Relaxed structures: Fm-3m Ag(100) on Pnma TlF3(010)

10 cells of Ag(100) on 3 of TlF3(010), with [011] along [100]; the film is strained by +3.5% and −2.4% in the plane and −0.7% along its normal. The learned potential PET-MAD placed the film on the substrate, for up to three pairs of terminations. DFT then relaxed up to 6 Å on each side of the interface, with the rest of the substrate held and the rest of the film rigid, and the same atoms of each slab alone.

The interface (Ag60F108Tl36), relaxed in r2SCAN+rVV10:
204
Lattice="0 5.9788 0 -14.0831 0 0 0 0 46.08" pbc="T T F"
F -10.222 0.972 6.983
F -5.528 0.972 6.983
F -0.834 0.972 6.983
F -10.897 3.962 6.981
F -6.203 3.962 6.981
F -1.508 3.962 6.981
F -12.435 0.248 8.096
F -7.741 0.248 8.096
F -3.046 0.248 8.096
F -13.381 3.237 8.102
F -8.687 3.237 8.102
F -3.993 3.237 8.102
Tl -11.463 2.244 8.248
Tl -6.769 2.244 8.248
Tl -2.074 2.244 8.248
Tl -9.657 5.232 8.25
Tl -4.962 5.232 8.25
Tl -0.268 5.232 8.25
F -10.147 0.983 9.584
F -5.452 0.983 9.584
F -0.758 0.983 9.584
F -10.979 3.977 9.583
F -6.284 3.977 9.583
F -1.59 3.977 9.583
F -12.474 2.034 10.448
F -7.78 2.034 10.448
F -3.085 2.034 10.448
F -13.343 5.021 10.448
F -8.649 5.021 10.448
F -3.954 5.021 10.448
Tl -13.881 0.774 11.747
Tl -9.187 0.774 11.747
Tl -4.492 0.774 11.747
Tl -11.937 3.764 11.747
Tl -7.242 3.764 11.747
Tl -2.548 3.764 11.747
F -9.96 2.785 11.763
F -5.266 2.785 11.763
F -0.571 2.785 11.763
F -11.164 5.774 11.764
F -6.469 5.774 11.764
F -1.775 5.774 11.764
F -12.445 2.001 13.023
F -7.75 2.001 13.023
F -3.056 2.001 13.023
F -13.374 4.99 13.023
F -8.68 4.99 13.023
F -3.985 4.99 13.023
F -10.098 0.988 13.942
F -5.403 0.988 13.942
F -0.709 0.988 13.942
F -11.027 3.978 13.942
F -6.333 3.978 13.942
F -1.638 3.978 13.942
F -12.301 0.183 15.221
F -7.607 0.183 15.221
F -2.912 0.183 15.221
Tl -11.537 2.21 15.221
Tl -6.843 2.21 15.221
Tl -2.148 2.21 15.221
F -13.518 3.172 15.221
F -8.823 3.172 15.221
F -4.129 3.172 15.221
Tl -9.588 5.199 15.221
Tl -4.893 5.199 15.221
Tl -0.199 5.199 15.221
F -10.098 0.988 16.501
F -5.403 0.988 16.501
F -0.709 0.988 16.501
F -11.027 3.978 16.501
F -6.333 3.978 16.501
F -1.638 3.978 16.501
F -12.445 2.001 17.42
F -7.75 2.001 17.42
F -3.056 2.001 17.42
F -13.374 4.99 17.42
F -8.68 4.99 17.42
F -3.985 4.99 17.42
Tl -13.884 0.78 18.7
Tl -9.19 0.78 18.7
Tl -4.495 0.78 18.7
F -9.954 2.807 18.7
F -5.26 2.807 18.7
F -0.565 2.807 18.7
Tl -11.935 3.769 18.7
Tl -7.24 3.769 18.7
Tl -2.546 3.769 18.7
F -11.171 5.796 18.7
F -6.476 5.796 18.7
F -1.782 5.796 18.7
F -12.445 2.001 19.98
F -7.75 2.001 19.98
F -3.056 2.001 19.98
F -13.374 4.99 19.98
F -8.68 4.99 19.98
F -3.985 4.99 19.98
F -10.098 0.988 20.898
F -5.403 0.988 20.898
F -0.709 0.988 20.898
F -11.027 3.978 20.898
F -6.333 3.978 20.898
F -1.638 3.978 20.898
Tl -11.511 2.171 22.145
Tl -2.198 2.216 22.115
Tl -9.55 5.133 22.101
Tl -4.949 5.187 22.146
Tl -0.152 5.187 22.109
F -12.242 0.124 22.211
Tl -6.807 2.155 22.155
F -7.613 0.127 22.3
F -3.025 0.195 22.333
F -8.781 3.09 22.339
F -4.182 3.159 22.317
F -13.424 3.188 22.452
F -0.663 1.012 23.399
F -10.033 0.893 23.48
F -6.401 3.918 23.512
F -1.709 4.247 23.481
F -5.488 0.847 23.584
F -10.865 3.923 23.61
F -2.743 2.007 24.343
F -13.204 5.307 24.501
F -12.129 1.795 24.645
F -7.72 2.072 24.929
F -8.494 5.102 24.855
F -4.45 4.376 25.071
F -0.186 3.172 25.283
Tl -0.093 1.019 25.518
Tl -12.021 3.82 25.537
Tl -9.491 0.959 25.607
Tl -2.39 3.764 25.576
Tl -6.828 3.955 25.701
Tl -4.332 0.843 25.918
F -1.327 5.444 26.516
F -10.844 5.454 26.551
F -10.563 2.587 26.694
F -1.759 1.99 26.898
F -5.822 2.609 27.114
F -6.149 5.515 27.069
F -13.05 1.069 27.346
F -8.279 3.871 27.473
F -13.04 4.008 27.456
F -3.312 4.071 27.603
F -8.642 0.897 27.657
Ag -10.161 5.401 28.939
Ag -10.116 2.503 29.007
Ag -4.449 2.452 29.05
Ag -4.509 5.548 29.026
Ag -1.667 5.528 28.978
Ag -7.271 2.425 29.055
Ag -1.64 2.509 29.11
Ag -7.318 5.421 29.094
Ag -12.943 5.533 29.144
Ag -12.916 2.491 29.182
Ag -11.484 0.986 31.047
Ag -8.717 0.964 31.032
Ag -5.896 0.979 31.03
Ag -3.079 0.985 31.03
Ag -11.494 4 31.044
Ag -8.716 3.954 31.037
Ag -5.89 3.963 31.031
Ag -3.08 4.013 31.036
Ag -0.275 0.992 31.076
Ag -0.278 4.019 31.066
Ag -12.93 2.496 33.059
Ag -10.112 2.479 33.073
Ag -7.298 2.473 33.06
Ag -4.485 2.487 33.061
Ag -1.673 2.495 33.067
Ag -12.928 5.48 33.072
Ag -10.11 5.472 33.079
Ag -7.299 5.463 33.059
Ag -4.49 5.473 33.068
Ag -1.675 5.484 33.086
Ag -11.525 0.991 35.095
Ag -8.708 0.991 35.095
Ag -5.892 0.991 35.095
Ag -3.075 0.991 35.095
Ag -0.258 0.991 35.095
Ag -11.525 3.98 35.095
Ag -8.708 3.98 35.095
Ag -5.892 3.98 35.095
Ag -3.075 3.98 35.095
Ag -0.258 3.98 35.095
Ag -12.938 2.484 37.129
Ag -10.122 2.484 37.129
Ag -7.305 2.484 37.129
Ag -4.489 2.484 37.129
Ag -1.672 2.484 37.129
Ag -12.938 5.473 37.129
Ag -10.122 5.473 37.129
Ag -7.305 5.473 37.129
Ag -4.489 5.473 37.129
Ag -1.672 5.473 37.129
Ag -11.531 0.991 39.117
Ag -8.714 0.991 39.117
Ag -5.898 0.991 39.117
Ag -3.081 0.991 39.117
Ag -0.264 0.991 39.117
Ag -11.531 3.98 39.117
Ag -8.714 3.98 39.117
Ag -5.898 3.98 39.117
Ag -3.081 3.98 39.117
Ag -0.264 3.98 39.117

The strained slab of Fm-3m Ag(100) alone (Ag60), relaxed in r2SCAN+rVV10:
60
Lattice="0 5.9788 0 -14.0831 0 0 0 0 24" pbc="T T F"
Ag -12.934 2.477 6.965
Ag -10.117 2.477 6.965
Ag -7.301 2.477 6.965
Ag -4.484 2.477 6.965
Ag -1.667 2.477 6.965
Ag -12.934 5.467 6.965
Ag -10.117 5.467 6.965
Ag -7.301 5.467 6.965
Ag -4.484 5.467 6.965
Ag -1.667 5.467 6.965
Ag -11.525 0.982 8.954
Ag -8.708 0.982 8.954
Ag -5.892 0.982 8.954
Ag -3.075 0.982 8.954
Ag -0.259 0.982 8.954
Ag -11.525 3.971 8.954
Ag -8.708 3.971 8.954
Ag -5.892 3.971 8.954
Ag -3.075 3.971 8.954
Ag -0.259 3.971 8.954
Ag -12.932 2.476 10.987
Ag -10.115 2.476 10.987
Ag -7.298 2.476 10.987
Ag -4.482 2.476 10.987
Ag -1.665 2.476 10.987
Ag -12.932 5.465 10.987
Ag -10.115 5.465 10.987
Ag -7.298 5.465 10.987
Ag -4.482 5.465 10.987
Ag -1.665 5.465 10.987
Ag -11.521 0.981 13.013
Ag -8.705 0.981 13.013
Ag -5.888 0.981 13.013
Ag -3.071 0.981 13.013
Ag -0.255 0.981 13.013
Ag -11.521 3.97 13.013
Ag -8.705 3.97 13.013
Ag -5.888 3.97 13.013
Ag -3.071 3.97 13.013
Ag -0.255 3.97 13.013
Ag -12.935 2.474 15.047
Ag -10.118 2.474 15.047
Ag -7.301 2.474 15.047
Ag -4.485 2.474 15.047
Ag -1.668 2.474 15.047
Ag -12.935 5.464 15.047
Ag -10.118 5.464 15.047
Ag -7.301 5.464 15.047
Ag -4.485 5.464 15.047
Ag -1.668 5.464 15.047
Ag -11.527 0.981 17.035
Ag -8.711 0.981 17.035
Ag -5.894 0.981 17.035
Ag -3.077 0.981 17.035
Ag -0.261 0.981 17.035
Ag -11.527 3.97 17.035
Ag -8.711 3.97 17.035
Ag -5.894 3.97 17.035
Ag -3.077 3.97 17.035
Ag -0.261 3.97 17.035
